Relaxed structures from a DFT study of Br on S's site in free-standing monolayer GaS

They can include metastable forms and reference structures, such as a clean host or a free molecule. Learned potentials proposed many of the starting structures, and made any amorphous part.

A slab (BrGa72S71, charge +2, net moment 1 μB), relaxed in r2SCAN+rVV10:
144
Lattice="21.4627 0 0 -10.7314 18.5873 0 0 0 21" pbc="T T F"
S 0.001 2.066 8.193
S 3.589 2.064 8.16
S 7.155 2.066 8.156
S 10.731 2.066 8.152
S 14.308 2.067 8.154
S 17.877 2.064 8.157
S -1.791 5.173 8.16
S 1.793 5.174 8.16
S 5.366 5.162 8.167
S 8.94 5.157 8.175
S 12.524 5.158 8.171
S 16.098 5.163 8.162
S -3.577 8.261 8.155
S 0.001 8.257 8.168
S 3.579 8.261 8.158
S 7.148 8.261 8.178
S 10.732 8.261 8.208
S 14.316 8.261 8.173
S -5.365 11.359 8.152
S -1.792 11.352 8.179
S 1.794 11.352 8.182
S 5.367 11.358 8.153
S 8.939 11.364 8.176
S 12.524 11.364 8.175
S -7.153 14.456 8.154
S -3.584 14.456 8.176
S 0 14.456 8.213
S 3.586 14.455 8.182
S 7.156 14.455 8.154
S 10.732 14.458 8.164
S -8.935 17.547 8.158
S 8.937 17.547 8.157
S -5.368 17.556 8.166
S -1.792 17.561 8.178
S 1.792 17.561 8.181
S 5.37 17.556 8.166
Ga 7.147 0.01 9.24
Ga 10.73 0.014 9.238
Ga 14.318 0.011 9.238
Ga 17.884 -0.001 9.231
Ga 1.81 3.11 9.189
Ga 5.382 3.101 9.238
Ga 8.945 3.086 9.238
Ga 12.518 3.088 9.236
Ga 16.083 3.102 9.233
Ga 19.656 3.109 9.189
Ga 0.001 6.199 9.234
Ga 3.589 6.207 9.239
Ga 7.152 6.193 9.239
Ga 10.733 6.177 9.235
Ga 14.311 6.194 9.236
Ga 17.875 6.207 9.235
Ga -5.356 9.301 9.236
Ga -1.793 9.282 9.24
Ga 1.794 9.281 9.242
Ga 5.357 9.302 9.24
Ga 8.928 9.302 9.235
Ga 12.536 9.302 9.234
Ga -7.141 12.396 9.236
Ga -3.588 12.386 9.239
Ga 0 12.372 9.238
Ga 3.59 12.384 9.241
Ga 7.143 12.396 9.238
Ga 10.732 12.395 9.236
Ga -5.376 15.491 9.239
Ga -1.806 15.499 9.237
Ga 1.805 15.498 9.237
Ga 5.38 15.491 9.239
Ga 8.939 15.475 9.234
Ga 12.526 15.474 9.235
Ga -7.151 18.585 9.233
Ga 10.732 18.564 9.187
Ga 1.979 3.208 11.617
Ga 19.483 3.208 11.617
Ga 10.732 18.366 11.615
Ga 7.148 0.008 11.678
Ga 10.73 0.013 11.678
Ga 14.317 0.01 11.677
Ga 5.406 3.104 11.68
Ga 8.95 3.087 11.677
Ga 12.513 3.088 11.675
Ga 16.058 3.105 11.676
Ga 0 6.202 11.672
Ga 3.604 6.226 11.681
Ga 7.157 6.195 11.68
Ga 10.733 6.178 11.678
Ga 14.308 6.196 11.676
Ga 17.86 6.227 11.678
Ga -5.359 9.305 11.675
Ga -1.793 9.284 11.679
Ga 1.793 9.282 11.681
Ga 5.36 9.305 11.679
Ga 8.929 9.302 11.679
Ga 12.536 9.301 11.678
Ga -7.14 12.392 11.675
Ga -3.588 12.386 11.678
Ga -0.001 12.373 11.682
Ga 3.59 12.384 11.681
Ga 7.142 12.391 11.677
Ga 10.732 12.391 11.677
Ga -5.375 15.491 11.678
Ga -1.805 15.499 11.681
Ga 1.804 15.498 11.681
Ga 5.379 15.491 11.678
Ga 8.93 15.452 11.677
Ga 12.535 15.452 11.677
Ga -7.147 18.583 11.67
Ga 7.15 18.584 11.668
S 8.943 5.157 12.742
S 12.523 5.158 12.742
S 7.15 8.262 12.742
S 10.733 8.261 12.706
S 14.315 8.262 12.74
S -1.793 11.353 12.742
S 1.793 11.353 12.741
S 8.94 11.363 12.74
S 12.525 11.363 12.738
S -3.584 14.456 12.743
S 0 14.457 12.707
S 3.585 14.457 12.739
S -1.791 17.561 12.742
S 1.793 17.562 12.738
Br 0 2.065 12.848
S 3.601 2.066 12.765
S 7.164 2.065 12.767
S 10.732 2.067 12.764
S 14.3 2.066 12.764
S 17.862 2.066 12.764
S -1.801 5.183 12.765
S 1.802 5.182 12.766
S 5.372 5.165 12.757
S 16.093 5.165 12.754
S -3.582 8.269 12.766
S 0 8.253 12.755
S 3.583 8.269 12.769
S -5.366 11.358 12.764
S 5.368 11.359 12.768
S -7.149 14.449 12.765
S 7.151 14.449 12.767
S 10.732 14.452 12.754
S -8.931 17.533 12.764
S 8.933 17.534 12.763
S -5.372 17.558 12.753
S 5.374 17.56 12.752

A slab (BrGa72S71, charge +1), relaxed in r2SCAN+rVV10:
144
Lattice="21.4627 0 0 -10.7314 18.5873 0 0 0 21" pbc="T T F"
S 0 2.066 8.199
S 3.59 2.063 8.159
S 7.158 2.065 8.163
S 10.732 2.065 8.16
S 14.305 2.065 8.161
S 17.874 2.063 8.162
S -1.792 5.174 8.162
S 1.793 5.175 8.166
S 5.371 5.166 8.165
S 8.945 5.164 8.159
S 12.519 5.164 8.159
S 16.093 5.166 8.165
S -3.578 8.265 8.162
S 0.001 8.263 8.167
S 3.579 8.265 8.161
S 7.156 8.262 8.16
S 10.732 8.261 8.158
S 14.308 8.262 8.159
S -5.365 11.359 8.161
S -1.788 11.359 8.163
S 1.789 11.359 8.163
S 5.366 11.359 8.161
S 8.943 11.357 8.159
S 12.521 11.357 8.16
S -7.151 14.453 8.161
S -3.576 14.457 8.163
S 0 14.457 8.163
S 3.577 14.457 8.163
S 7.152 14.454 8.161
S 10.732 14.452 8.164
S -8.934 17.546 8.163
S 8.936 17.545 8.162
S -5.364 17.554 8.169
S -1.788 17.555 8.162
S 1.789 17.555 8.163
S 5.365 17.554 8.168
Ga 7.163 0 9.239
Ga 10.732 0.001 9.237
Ga 14.301 0.001 9.238
Ga 1.813 3.109 9.19
Ga 5.386 3.105 9.236
Ga 8.95 3.102 9.236
Ga 12.514 3.102 9.235
Ga 16.076 3.105 9.235
Ga 19.653 3.111 9.191
Ga -0.001 6.208 9.234
Ga 3.596 6.212 9.237
Ga 7.166 6.202 9.237
Ga 10.732 6.199 9.235
Ga 14.298 6.203 9.236
Ga 17.869 6.21 9.236
Ga -1.792 9.3 9.239
Ga 1.793 9.3 9.239
Ga 5.372 9.298 9.236
Ga 8.946 9.292 9.235
Ga 12.518 9.292 9.234
Ga 16.091 9.297 9.235
Ga -3.577 12.391 9.238
Ga 0 12.393 9.238
Ga 3.578 12.391 9.238
Ga 7.155 12.384 9.235
Ga 10.732 12.379 9.236
Ga 14.309 12.384 9.235
Ga -5.362 15.482 9.239
Ga -1.786 15.489 9.238
Ga 1.787 15.489 9.238
Ga 5.362 15.483 9.238
Ga 8.939 15.467 9.236
Ga 12.525 15.467 9.236
Ga -7.144 18.583 9.233
Ga 7.145 18.582 9.233
Ga 10.732 18.562 9.19
Ga 1.984 3.208 11.616
Ga 19.478 3.212 11.616
Ga 10.733 18.361 11.615
Ga 7.164 -0.001 11.676
Ga 10.732 0 11.676
Ga 14.3 0 11.676
Ga 5.411 3.109 11.678
Ga 8.955 3.103 11.674
Ga 12.509 3.103 11.674
Ga 16.051 3.109 11.676
Ga -0.001 6.212 11.669
Ga 3.611 6.231 11.678
Ga 7.17 6.205 11.675
Ga 10.732 6.2 11.673
Ga 14.293 6.205 11.674
Ga 17.852 6.231 11.677
Ga -1.791 9.302 11.676
Ga 1.793 9.302 11.677
Ga 5.375 9.301 11.675
Ga 8.947 9.292 11.673
Ga 12.517 9.292 11.673
Ga 16.087 9.301 11.674
Ga -3.577 12.392 11.676
Ga 0 12.394 11.676
Ga 3.578 12.392 11.676
Ga 7.153 12.38 11.674
Ga 10.732 12.374 11.674
Ga 14.31 12.38 11.674
Ga 8.93 15.444 11.677
Ga 12.534 15.442 11.676
Ga -5.36 15.482 11.676
Ga -1.786 15.489 11.676
Ga 1.787 15.488 11.676
Ga 5.361 15.482 11.676
Ga -7.14 18.582 11.669
Ga 7.142 18.579 11.668
S -5.367 17.555 12.749
S 5.368 17.556 12.749
Br 0.001 2.065 12.842
S 3.604 2.066 12.765
S 7.168 2.064 12.757
S 10.732 2.065 12.753
S 14.295 2.065 12.757
S 17.859 2.065 12.762
S -1.803 5.186 12.763
S 1.803 5.185 12.758
S 5.377 5.169 12.753
S 8.947 5.165 12.752
S 12.516 5.165 12.751
S 16.087 5.169 12.753
S -3.583 8.274 12.757
S 0 8.26 12.75
S 3.583 8.274 12.759
S 7.158 8.264 12.752
S 10.732 8.261 12.751
S 14.306 8.264 12.752
S -5.365 11.359 12.753
S -1.788 11.36 12.753
S 1.788 11.36 12.752
S 5.366 11.36 12.753
S 8.942 11.355 12.752
S 12.521 11.355 12.751
S -7.146 14.445 12.758
S 7.147 14.445 12.757
S 10.732 14.445 12.753
S -3.576 14.457 12.752
S 0 14.457 12.752
S 3.576 14.457 12.752
S -8.929 17.531 12.76
S 8.931 17.531 12.761
S -1.787 17.554 12.753
S 1.789 17.554 12.752

A slab (BrGa72S71, net moment 1 μB), relaxed in r2SCAN+rVV10:
144
Lattice="21.4627 0 0 -10.7314 18.5873 0 0 0 21" pbc="T T F"
S 0.038 2.043 8.108
S 17.861 2.051 8.11
S -1.788 5.192 8.107
S 3.593 2.062 8.167
S 7.163 2.063 8.161
S 10.735 2.066 8.169
S 14.306 2.068 8.162
S 1.793 5.164 8.171
S 5.371 5.165 8.161
S 8.946 5.163 8.164
S 12.522 5.163 8.173
S 16.098 5.163 8.198
S -3.58 8.263 8.161
S -0.001 8.266 8.174
S 3.577 8.263 8.161
S 7.155 8.262 8.164
S 10.732 8.261 8.167
S 14.31 8.26 8.173
S -5.364 11.356 8.169
S -1.788 11.358 8.17
S 1.789 11.36 8.165
S 5.365 11.36 8.166
S 8.943 11.358 8.165
S 12.521 11.357 8.165
S -7.149 14.451 8.162
S -3.574 14.455 8.168
S 0.001 14.457 8.167
S 3.577 14.457 8.166
S 7.154 14.457 8.165
S 10.732 14.452 8.164
S -8.932 17.543 8.169
S -5.36 17.551 8.166
S -1.785 17.554 8.168
S 1.79 17.555 8.171
S 5.361 17.554 8.177
S 8.945 17.552 8.174
Ga -1.787 3.098 9.133
Ga 0.007 0.007 9.203
Ga 7.162 0 9.239
Ga 10.735 0.002 9.243
Ga 14.304 0.017 9.246
Ga 17.88 0.019 9.23
Ga 1.787 3.089 9.2
Ga 5.385 3.102 9.235
Ga 8.951 3.099 9.238
Ga 12.53 3.095 9.246
Ga -0.018 6.192 9.227
Ga 3.587 6.202 9.236
Ga 7.161 6.198 9.237
Ga 10.735 6.195 9.242
Ga -5.358 9.287 9.245
Ga -1.804 9.29 9.244
Ga 1.788 9.297 9.24
Ga 5.367 9.295 9.237
Ga 8.945 9.293 9.239
Ga 12.523 9.291 9.242
Ga -7.151 12.385 9.24
Ga -3.577 12.388 9.243
Ga -0.001 12.391 9.241
Ga 3.575 12.393 9.24
Ga 7.154 12.391 9.239
Ga 10.733 12.385 9.239
Ga -5.361 15.483 9.24
Ga -1.785 15.488 9.242
Ga 1.789 15.491 9.242
Ga 5.363 15.489 9.243
Ga 8.943 15.479 9.239
Ga 12.526 15.471 9.237
Ga -7.144 18.581 9.236
Ga 16.118 3.098 9.268
Ga -3.566 6.178 9.266
Ga 14.306 6.198 9.256
Ga 19.011 3.481 11.387
Ga 1.9 3.155 11.636
Ga 10.738 18.463 11.639
Ga 7.162 -0.001 11.677
Ga 10.733 0.001 11.681
Ga 14.301 0.016 11.686
Ga 17.88 0.029 11.668
Ga 5.4 3.105 11.671
Ga 8.949 3.099 11.675
Ga 12.516 3.095 11.685
Ga 16.079 3.106 11.701
Ga -0.027 6.188 11.665
Ga 3.594 6.212 11.673
Ga 7.16 6.2 11.674
Ga 10.729 6.197 11.679
Ga 14.293 6.205 11.692
Ga 17.87 6.208 11.699
Ga -5.365 9.299 11.684
Ga -1.805 9.293 11.684
Ga 1.785 9.297 11.675
Ga 5.367 9.297 11.675
Ga 8.943 9.294 11.676
Ga 12.518 9.295 11.679
Ga -7.152 12.386 11.676
Ga -3.577 12.39 11.681
Ga -0.001 12.392 11.678
Ga 3.574 12.394 11.678
Ga 7.152 12.389 11.677
Ga 10.731 12.384 11.677
Ga -5.361 15.484 11.677
Ga -1.786 15.488 11.679
Ga 1.788 15.49 11.679
Ga 5.361 15.492 11.678
Ga 8.937 15.467 11.676
Ga 12.532 15.456 11.673
Ga -7.142 18.581 11.671
S 3.609 2.067 12.746
S 1.795 5.172 12.739
S 5.371 5.166 12.75
S 0 8.258 12.739
S 7.153 8.263 12.75
S -8.928 17.527 12.747
S 8.939 17.546 12.743
S 5.369 17.557 12.741
S 17.859 2.047 12.799
S 7.164 2.064 12.755
S 10.723 2.065 12.755
S 14.271 2.06 12.787
S -1.785 5.197 12.797
S 8.94 5.164 12.752
S 12.505 5.164 12.759
S 16.07 5.18 12.772
S -3.59 8.297 12.785
S 3.578 8.266 12.752
S 10.728 8.263 12.753
S 14.301 8.274 12.759
S -5.369 11.367 12.756
S -1.786 11.363 12.754
S 1.788 11.359 12.753
S 5.364 11.359 12.751
S 8.941 11.358 12.752
S 12.518 11.361 12.753
S -7.148 14.449 12.756
S -3.576 14.458 12.754
S 0.001 14.457 12.754
S 3.577 14.457 12.754
S 7.151 14.454 12.755
S 10.732 14.451 12.752
S -5.363 17.553 12.751
S -1.789 17.553 12.754
S 1.786 17.551 12.755
Br 0.05 2.038 12.893

A slab (BrGa72S71, net moment 1 μB), relaxed in r2SCAN+rVV10:
144
Lattice="21.4627 0 0 -10.7314 18.5873 0 0 0 21" pbc="T T F"
S 17.821 2.014 7.842
S -1.776 5.246 7.841
S 14.28 2.059 7.947
S 16.095 5.165 7.938
S -3.585 8.289 7.947
S -0.052 2.096 8.008
S 7.133 2.064 7.998
S 10.712 2.063 7.971
S 5.359 5.163 8.001
S 8.932 5.164 7.984
S 12.509 5.165 7.955
S 0.009 8.275 7.981
S 3.576 8.253 8.003
S 7.15 8.262 7.995
S 10.724 8.266 7.975
S 14.302 8.271 7.955
S -5.373 11.377 7.972
S -1.789 11.372 7.976
S 1.792 11.361 7.99
S 5.366 11.36 7.999
S 8.94 11.364 7.995
S 12.514 11.369 7.985
S -7.164 14.476 7.999
S -3.586 14.468 7.993
S -0.004 14.459 7.986
S 3.577 14.454 7.99
S 7.161 14.464 8.004
S 10.728 14.463 8.002
S 1.777 17.549 7.975
S 5.359 17.541 7.98
S -5.382 17.564 8.012
S -1.802 17.557 7.993
S 3.539 2.073 8.077
S 1.79 5.138 8.054
S -8.969 17.585 8.077
S 8.966 17.568 8.056
Ga 19.515 3.191 8.926
Ga 14.298 0.004 9.039
Ga 17.865 0.021 9.041
Ga 12.51 3.099 9.032
Ga 16.1 3.086 8.995
Ga -3.564 6.2 8.995
Ga -0.028 6.204 9.041
Ga 10.731 6.197 9.044
Ga 14.307 6.197 9.017
Ga -5.371 9.303 9.033
Ga -1.797 9.301 9.039
Ga 12.519 9.294 9.044
Ga 3.58 -0.002 9.12
Ga 7.147 0.002 9.077
Ga 10.726 0.002 9.053
Ga -0.022 0.08 9.126
Ga 1.711 3.078 9.125
Ga 5.365 3.11 9.089
Ga 8.935 3.097 9.057
Ga 3.584 6.196 9.091
Ga 7.153 6.197 9.069
Ga 1.788 9.299 9.068
Ga 5.364 9.293 9.072
Ga 8.942 9.295 9.062
Ga -7.157 12.399 9.057
Ga -3.581 12.395 9.054
Ga -0.002 12.394 9.059
Ga 3.575 12.393 9.069
Ga 7.154 12.394 9.072
Ga 10.73 12.393 9.07
Ga -5.371 15.494 9.078
Ga -1.791 15.491 9.064
Ga 1.786 15.491 9.059
Ga 5.361 15.488 9.069
Ga 8.946 15.485 9.092
Ga 12.509 15.485 9.09
Ga 19.597 3.14 11.331
Ga 16.118 3.092 11.432
Ga -3.56 6.181 11.433
Ga 10.739 0.002 11.491
Ga 14.307 0.01 11.477
Ga 17.878 0.032 11.481
Ga 5.414 3.107 11.52
Ga 8.96 3.098 11.494
Ga 12.526 3.099 11.469
Ga -0.031 6.184 11.48
Ga 3.595 6.203 11.526
Ga 7.162 6.199 11.507
Ga 10.739 6.196 11.481
Ga 14.312 6.194 11.453
Ga -5.363 9.288 11.47
Ga -1.797 9.291 11.478
Ga 1.785 9.291 11.504
Ga 5.367 9.295 11.51
Ga 8.946 9.292 11.499
Ga 12.524 9.288 11.482
Ga -7.145 12.377 11.495
Ga -3.575 12.385 11.491
Ga 0 12.389 11.496
Ga 3.575 12.393 11.506
Ga 7.154 12.391 11.51
Ga 10.732 12.384 11.508
Ga 12.536 15.444 11.521
Ga -5.357 15.481 11.517
Ga -1.783 15.486 11.501
Ga 1.791 15.491 11.496
Ga 5.366 15.495 11.504
Ga 8.946 15.472 11.527
Ga -3.565 18.584 11.516
Ga 1.849 3.112 11.577
Ga 10.748 18.527 11.578
Ga -7.126 18.571 11.551
S 14.313 2.075 12.535
S 17.893 2.09 12.537
S -1.805 5.143 12.536
S 12.531 5.164 12.543
S 16.106 5.158 12.501
S -3.582 8.252 12.536
S 14.313 8.252 12.543
S 3.648 2.066 12.61
S 7.188 2.064 12.59
S 10.746 2.068 12.561
S 1.778 5.183 12.59
S 5.381 5.169 12.601
S 8.956 5.164 12.566
S -0.011 8.253 12.556
S 3.576 8.267 12.591
S 7.159 8.264 12.58
S 10.738 8.258 12.562
S -5.36 11.345 12.562
S 12.526 11.348 12.567
S -1.788 11.352 12.563
S 1.785 11.357 12.577
S 5.364 11.36 12.583
S 8.943 11.354 12.58
S -7.136 14.429 12.591
S -3.566 14.446 12.576
S 10.734 14.441 12.602
S 0.005 14.454 12.572
S 3.577 14.461 12.577
S 7.148 14.456 12.591
S -8.909 17.494 12.611
S -5.339 17.54 12.611
S -1.774 17.552 12.576
S 1.795 17.559 12.562
S 5.366 17.569 12.557
S 8.92 17.556 12.592
Br 0.27 1.911 13.159

A slab (BrGa72S71, net moment 1 μB), relaxed in r2SCAN+rVV10:
144
Lattice="21.4627 0 0 -10.7314 18.5873 0 0 0 21" pbc="T T F"
S 0.04 2.042 8.11
S 17.865 2.05 8.11
S -1.785 5.189 8.109
S 3.595 2.061 8.164
S 7.165 2.062 8.156
S 10.739 2.064 8.165
S 14.31 2.065 8.16
S 1.795 5.162 8.17
S 5.374 5.163 8.156
S 8.949 5.162 8.158
S 12.526 5.161 8.169
S 16.102 5.161 8.197
S -3.576 8.26 8.159
S 0.002 8.264 8.172
S 3.58 8.26 8.157
S 7.158 8.26 8.157
S 10.736 8.259 8.16
S 14.314 8.257 8.169
S -5.36 11.354 8.164
S -1.785 11.356 8.166
S 1.792 11.358 8.16
S 5.368 11.358 8.16
S 8.946 11.356 8.158
S 12.525 11.355 8.158
S -7.145 14.449 8.156
S -3.571 14.453 8.162
S 0.005 14.455 8.162
S 3.58 14.455 8.161
S 7.157 14.455 8.158
S 10.736 14.451 8.157
S -8.93 17.542 8.164
S -5.356 17.549 8.16
S -1.782 17.552 8.162
S 1.794 17.554 8.166
S 5.365 17.553 8.172
S 8.947 17.55 8.17
Ga -1.784 3.096 9.136
Ga 0.011 0.004 9.2
Ga 10.738 0 9.238
Ga 14.308 0.014 9.243
Ga 17.883 0.017 9.228
Ga 1.791 3.087 9.199
Ga 5.388 3.101 9.23
Ga 8.954 3.097 9.233
Ga 12.533 3.093 9.243
Ga -0.015 6.19 9.227
Ga 3.59 6.2 9.232
Ga 7.165 6.196 9.231
Ga 10.739 6.193 9.236
Ga -5.355 9.285 9.242
Ga -1.801 9.288 9.243
Ga 1.792 9.295 9.237
Ga 5.37 9.293 9.232
Ga 8.949 9.29 9.232
Ga 12.526 9.289 9.236
Ga -7.148 12.383 9.233
Ga -3.573 12.386 9.238
Ga 0.002 12.389 9.237
Ga 3.578 12.391 9.235
Ga 7.158 12.389 9.232
Ga 10.737 12.383 9.231
Ga -5.358 15.481 9.234
Ga -1.782 15.486 9.236
Ga 1.792 15.489 9.237
Ga 5.367 15.487 9.237
Ga 8.946 15.477 9.233
Ga 12.529 15.469 9.231
Ga -7.14 18.579 9.231
Ga -3.566 18.585 9.234
Ga 16.12 3.095 9.265
Ga -3.563 6.178 9.265
Ga 14.309 6.196 9.254
Ga 19.018 3.477 11.393
Ga 1.901 3.153 11.636
Ga 10.74 18.464 11.636
Ga 10.736 -0.001 11.676
Ga 14.304 0.014 11.683
Ga 17.882 0.025 11.666
Ga 5.403 3.103 11.667
Ga 8.952 3.098 11.67
Ga 12.52 3.093 11.682
Ga 16.086 3.106 11.698
Ga -0.023 6.187 11.666
Ga 3.598 6.211 11.669
Ga 7.165 6.198 11.669
Ga 10.733 6.195 11.674
Ga 14.297 6.203 11.69
Ga 17.873 6.202 11.698
Ga -5.361 9.296 11.682
Ga -1.803 9.291 11.683
Ga 1.789 9.296 11.672
Ga 5.37 9.295 11.669
Ga 8.947 9.292 11.669
Ga 12.522 9.293 11.674
Ga -7.149 12.384 11.67
Ga -3.573 12.389 11.676
Ga 0.002 12.39 11.674
Ga 3.577 12.392 11.672
Ga 7.156 12.387 11.67
Ga 10.735 12.382 11.669
Ga -5.358 15.482 11.671
Ga -1.783 15.487 11.673
Ga 1.791 15.489 11.674
Ga 5.364 15.489 11.672
Ga 8.94 15.464 11.67
Ga 12.534 15.455 11.667
Ga -7.139 18.579 11.666
Ga -3.567 18.584 11.671
S 3.611 2.064 12.742
S 7.167 2.062 12.75
S 1.8 5.17 12.738
S 5.376 5.164 12.746
S 8.943 5.162 12.747
S 0.004 8.257 12.738
S 3.582 8.265 12.749
S 7.157 8.261 12.744
S 10.731 8.262 12.747
S 1.792 11.358 12.749
S 5.368 11.358 12.744
S 8.944 11.357 12.744
S 12.521 11.359 12.747
S -7.144 14.448 12.75
S 10.736 14.448 12.746
S -3.572 14.457 12.748
S 0.004 14.455 12.748
S 3.58 14.455 12.749
S 7.154 14.451 12.749
S -8.925 17.526 12.742
S 8.943 17.542 12.738
S -5.359 17.551 12.746
S -1.786 17.551 12.748
S 5.371 17.554 12.738
S 17.861 2.042 12.8
S 10.725 2.063 12.751
S 14.275 2.059 12.782
S -1.78 5.197 12.8
S 12.508 5.162 12.756
S 16.072 5.178 12.773
S -3.588 8.294 12.782
S 14.304 8.273 12.756
S -5.366 11.366 12.751
S -1.783 11.362 12.75
S 1.789 17.549 12.751
Br 0.045 2.04 12.891

A slab (BrGa72S71, charge +1), relaxed in HSE06:
144
Lattice="21.5908 0 0 -10.7954 18.6982 0 0 0 21" pbc="T T F"
S 0 2.077 8.194
S 3.613 2.075 8.159
S 7.202 2.077 8.164
S 10.796 2.077 8.164
S 14.389 2.077 8.165
S 17.978 2.075 8.159
S -1.804 5.208 8.159
S 1.804 5.207 8.159
S 5.403 5.197 8.165
S 8.998 5.194 8.162
S 12.593 5.194 8.163
S 16.188 5.197 8.166
S -3.601 8.315 8.164
S 0 8.313 8.168
S 3.601 8.315 8.163
S 7.199 8.312 8.162
S 10.796 8.31 8.162
S 14.393 8.312 8.162
S -5.397 11.427 8.164
S -1.799 11.427 8.167
S 1.799 11.428 8.167
S 5.397 11.427 8.164
S 8.996 11.425 8.162
S 12.595 11.425 8.163
S -7.194 14.539 8.164
S -3.598 14.543 8.167
S 0 14.543 8.167
S 3.598 14.543 8.167
S 7.195 14.539 8.165
S 10.796 14.537 8.166
S -8.987 17.649 8.16
S 8.987 17.649 8.159
S -5.395 17.658 8.169
S -1.798 17.659 8.167
S 1.799 17.659 8.167
S 5.396 17.658 8.169
Ga 7.205 0 9.233
Ga 10.796 0.001 9.233
Ga 14.386 0 9.233
Ga 1.824 3.13 9.173
Ga 5.419 3.124 9.228
Ga 9.003 3.12 9.23
Ga 12.588 3.12 9.23
Ga 16.172 3.124 9.228
Ga 19.768 3.13 9.172
Ga 0 6.244 9.223
Ga 3.617 6.248 9.227
Ga 7.209 6.239 9.229
Ga 10.796 6.236 9.229
Ga 14.383 6.239 9.23
Ga 17.975 6.247 9.228
Ga 8.999 9.348 9.229
Ga 12.592 9.348 9.229
Ga -1.803 9.356 9.232
Ga 1.804 9.356 9.232
Ga 5.405 9.353 9.229
Ga 16.186 9.353 9.23
Ga -3.599 12.465 9.233
Ga 0 12.468 9.233
Ga 3.599 12.465 9.232
Ga 7.197 12.458 9.23
Ga 10.796 12.452 9.23
Ga 14.394 12.458 9.23
Ga -5.394 15.575 9.233
Ga -1.797 15.581 9.234
Ga 1.798 15.581 9.233
Ga 5.394 15.575 9.233
Ga 8.993 15.559 9.228
Ga 12.599 15.559 9.228
Ga -7.187 18.693 9.224
Ga 7.187 18.692 9.224
Ga 10.795 18.67 9.173
Ga 2.001 3.232 11.623
Ga 19.588 3.234 11.622
Ga 10.796 18.465 11.623
Ga 7.206 -0.001 11.694
Ga 10.796 0 11.695
Ga 14.386 -0.001 11.694
Ga 5.444 3.128 11.693
Ga 9.008 3.122 11.692
Ga 12.584 3.122 11.693
Ga 16.146 3.128 11.694
Ga 0 6.247 11.682
Ga 7.213 6.242 11.692
Ga 10.796 6.237 11.692
Ga 14.378 6.242 11.693
Ga 3.633 6.267 11.692
Ga 17.958 6.267 11.693
Ga 9 9.347 11.692
Ga 12.591 9.347 11.692
Ga -1.803 9.357 11.693
Ga 1.803 9.357 11.693
Ga 5.408 9.356 11.692
Ga 16.183 9.356 11.692
Ga 10.796 12.447 11.692
Ga -3.599 12.465 11.695
Ga 0 12.468 11.695
Ga 3.599 12.465 11.694
Ga 7.196 12.453 11.692
Ga 14.395 12.453 11.693
Ga 8.984 15.535 11.693
Ga 12.608 15.535 11.694
Ga -5.393 15.575 11.694
Ga -1.797 15.581 11.695
Ga 1.797 15.581 11.695
Ga 5.393 15.575 11.694
Ga -7.184 18.691 11.683
Ga 7.185 18.691 11.683
Br 0 2.078 12.841
S 3.625 2.08 12.767
S 7.21 2.077 12.766
S 10.796 2.078 12.763
S 14.381 2.077 12.766
S 17.967 2.079 12.767
S -1.814 5.215 12.767
S 1.814 5.215 12.765
S 5.408 5.2 12.761
S 9 5.196 12.761
S 12.591 5.196 12.761
S 16.183 5.2 12.761
S -3.604 8.322 12.765
S 0 8.307 12.757
S 3.605 8.322 12.765
S 7.2 8.313 12.761
S 10.796 8.31 12.76
S 14.391 8.313 12.761
S -5.397 11.427 12.763
S -1.799 11.427 12.762
S 1.799 11.427 12.762
S 5.398 11.427 12.762
S 8.996 11.423 12.761
S 12.595 11.423 12.761
S -7.19 14.532 12.766
S -3.598 14.543 12.762
S 0 14.543 12.763
S 3.598 14.543 12.762
S 7.19 14.532 12.766
S 10.796 14.531 12.762
S -8.985 17.636 12.767
S 8.985 17.636 12.767
S -5.401 17.661 12.758
S -1.799 17.659 12.763
S 1.799 17.659 12.763
S 5.401 17.661 12.758
